Relaxed surfaces of Rb3VSe3S (Pnma)

Miller indices refer to the conventional cell with roughly a = 9.7 Å, b = 11.1 Å, c = 9.6 Å. A slab's termination, or an adsorbate's site, needn't be the most stable one. Unless it was free, the lattice is the bulk crystal's, which may come from another functional.

A (011) slab (12 Rb, 4 S, 12 Se and 4 V atoms), relaxed in r2SCAN+rVV10 with the first 12 atoms held:
32
Lattice="9.7196 0 0 0 14.6263 0 0 0 22.6764" pbc="T T F"
Rb 5.327 6.9 10.18
Rb 9.253 14.213 10.18
Se 8.069 4.846 10.41
Se 6.51 12.159 10.41
S 6.831 1.596 11.292
S 7.748 8.909 11.292
S 1.971 1.516 11.385
S 2.888 8.829 11.385
Se 1.65 5.579 12.267
Se 3.21 12.892 12.267
Rb 4.393 3.525 12.496
Rb 0.467 10.839 12.496
Se 8.097 2.043 7.986
Se 6.482 9.356 7.986
Se 4.838 3.598 9.008
Se 0.022 10.911 9.008
Rb 1.282 3.623 9.099
Rb 3.578 10.936 9.099
Rb 4.475 0.222 9.596
Rb 0.384 7.535 9.596
V 6.954 3.008 9.652
V 7.626 10.321 9.652
V 2.094 0.104 13.024
V 2.766 7.417 13.024
Rb 9.335 2.89 13.08
Rb 5.244 10.203 13.08
Rb 8.438 6.802 13.577
Rb 6.141 14.115 13.577
Se 4.882 6.827 13.669
Se 9.698 14.14 13.669
Se 3.238 1.069 14.69
Se 1.622 8.382 14.69

A (011) slab (12 Rb, 4 S, 12 Se and 4 V atoms), relaxed in r2SCAN+rVV10 with the first 18 atoms held:
32
Lattice="9.7196 0 0 0 14.6263 0 0 0 22.6764" pbc="T T F"
Se 8.097 2.043 6.736
Se 6.482 9.356 6.736
Rb 1.282 3.623 7.849
Se 4.838 3.598 7.758
Se 0.022 10.911 7.758
Rb 3.578 10.936 7.849
Rb 4.475 0.222 8.346
Rb 0.384 7.535 8.346
V 6.954 3.008 8.402
V 7.626 10.321 8.402
Rb 5.327 6.9 8.93
Rb 9.253 14.213 8.93
Se 8.069 4.846 9.16
Se 6.51 12.159 9.16
S 6.831 1.596 10.042
S 7.748 8.909 10.042
S 1.971 1.516 10.135
S 2.888 8.829 10.135
Se 1.643 5.514 10.83
Se 3.217 12.827 10.83
Rb 4.323 3.499 11.335
Rb 0.537 10.813 11.335
V 2.136 0.026 11.7
V 2.724 7.339 11.7
Rb 9.326 2.843 11.819
Rb 5.254 10.156 11.819
Rb 8.391 6.695 12.223
Rb 6.189 14.008 12.223
Se 4.828 6.769 12.397
Se 0.032 14.082 12.397
Se 3.328 0.902 13.385
Se 1.532 8.215 13.385

A (011) slab with H added as an adsorbate (1 H, 12 Rb, 4 S, 12 Se and 4 V atoms, net moment 1 μB), relaxed in r2SCAN+rVV10 with the first 18 atoms held:
33
Lattice="9.7196 0 0 0 14.6263 0 0 0 22.6764" pbc="T T F"
Se 8.097 2.043 6.736
Se 6.482 9.356 6.736
Rb 1.282 3.623 7.849
Se 4.838 3.598 7.758
Se 0.022 10.911 7.758
Rb 3.578 10.936 7.849
Rb 4.475 0.222 8.346
Rb 0.384 7.535 8.346
V 6.954 3.008 8.402
V 7.626 10.321 8.402
Rb 5.327 6.9 8.93
Rb 9.253 14.213 8.93
Se 8.069 4.846 9.16
Se 6.51 12.159 9.16
S 6.831 1.596 10.042
S 7.748 8.909 10.042
S 1.971 1.516 10.135
S 2.888 8.829 10.135
Se 1.641 5.525 10.839
Se 3.243 12.782 10.882
Rb 4.353 3.569 11.243
Rb 0.518 10.799 11.338
V 2.724 7.348 11.705
V 2.034 14.56 11.685
Rb 9.331 2.846 11.797
Rb 5.269 10.145 11.811
Rb 8.392 6.697 12.224
Rb 6.194 14.019 12.196
Se 4.831 6.774 12.402
Se 9.636 14.076 12.432
Se 3.281 1.135 13.4
Se 1.534 8.225 13.392
H 3.179 0.211 14.539

A (011) slab with H added as an adsorbate (1 H, 12 Rb, 4 S, 12 Se and 4 V atoms, net moment 1 μB), relaxed in r2SCAN+rVV10 with the first 18 atoms held:
33
Lattice="9.7196 0 0 0 14.6263 0 0 0 22.6764" pbc="T T F"
Se 8.097 2.043 6.736
Se 6.482 9.356 6.736
Rb 1.282 3.623 7.849
Se 4.838 3.598 7.758
Se 0.022 10.911 7.758
Rb 3.578 10.936 7.849
Rb 4.475 0.222 8.346
Rb 0.384 7.535 8.346
V 6.954 3.008 8.402
V 7.626 10.321 8.402
Rb 5.327 6.9 8.93
Rb 9.253 14.213 8.93
Se 8.069 4.846 9.16
Se 6.51 12.159 9.16
S 6.831 1.596 10.042
S 7.748 8.909 10.042
S 1.971 1.516 10.135
S 2.888 8.829 10.135
Se 1.637 5.542 10.843
Se 3.229 12.773 10.848
Rb 4.317 3.523 11.318
Rb 0.534 10.793 11.284
V 2.716 7.362 11.714
V 2.287 0.043 11.764
Rb 9.373 2.919 11.794
Rb 5.259 10.159 11.816
Rb 8.376 6.71 12.238
Rb 6.131 14.028 12.239
Se 4.818 6.789 12.415
Se 9.672 14.157 12.495
Se 1.514 8.257 13.387
Se 3.395 1.004 13.475
H 0.268 13.454 13.746

A (011) slab with H added as an adsorbate (1 H, 12 Rb, 4 S, 12 Se and 4 V atoms, net moment 1 μB), relaxed in r2SCAN+rVV10 with the first 18 atoms held:
33
Lattice="9.7196 0 0 0 14.6263 0 0 0 22.6764" pbc="T T F"
Se 8.097 2.043 6.736
Se 6.482 9.356 6.736
Rb 1.282 3.623 7.849
Se 4.838 3.598 7.758
Se 0.022 10.911 7.758
Rb 3.578 10.936 7.849
Rb 4.475 0.222 8.346
Rb 0.384 7.535 8.346
V 6.954 3.008 8.402
V 7.626 10.321 8.402
Rb 5.327 6.9 8.93
Rb 9.253 14.213 8.93
Se 8.069 4.846 9.16
Se 6.51 12.159 9.16
S 6.831 1.596 10.042
S 7.748 8.909 10.042
S 1.971 1.516 10.135
S 2.888 8.829 10.135
H 1.82 2.786 10.592
Se 3.085 12.931 10.738
Se 1.662 5.453 10.847
Rb 0.52 10.856 11.348
Rb 4.453 3.534 11.391
V 2.737 7.326 11.69
Rb 5.202 10.237 11.787
V 2.017 0.036 11.956
Rb 9.162 2.819 11.97
Rb 8.407 6.729 12.223
Rb 6.059 14.013 12.227
Se 4.846 6.8 12.394
Se 9.567 14.114 12.496
Se 1.554 8.207 13.37
Se 3.329 1.039 13.493

A (011) slab with H added as an adsorbate (1 H, 12 Rb, 4 S, 12 Se and 4 V atoms, net moment 1 μB), relaxed in r2SCAN+rVV10 with the first 18 atoms held:
33
Lattice="9.7196 0 0 0 14.6263 0 0 0 22.6764" pbc="T T F"
Se 8.097 2.043 6.736
Se 6.482 9.356 6.736
Rb 1.282 3.623 7.849
Se 4.838 3.598 7.758
Se 0.022 10.911 7.758
Rb 3.578 10.936 7.849
Rb 4.475 0.222 8.346
Rb 0.384 7.535 8.346
V 6.954 3.008 8.402
V 7.626 10.321 8.402
Rb 5.327 6.9 8.93
Rb 9.253 14.213 8.93
Se 8.069 4.846 9.16
Se 6.51 12.159 9.16
S 6.831 1.596 10.042
S 7.748 8.909 10.042
S 1.971 1.516 10.135
S 2.888 8.829 10.135
Se 1.647 5.545 10.832
Se 3.222 12.834 10.844
H 6.842 2.232 11.265
Rb 4.269 3.581 11.298
Rb 0.534 10.819 11.333
V 2.153 0.041 11.704
V 2.718 7.362 11.717
Rb 5.258 10.14 11.817
Rb 9.532 2.927 11.946
Rb 8.372 6.681 12.19
Rb 6.195 13.937 12.263
Se 4.817 6.79 12.43
Se 0.044 14.118 12.416
Se 3.372 0.949 13.36
Se 1.502 8.235 13.389
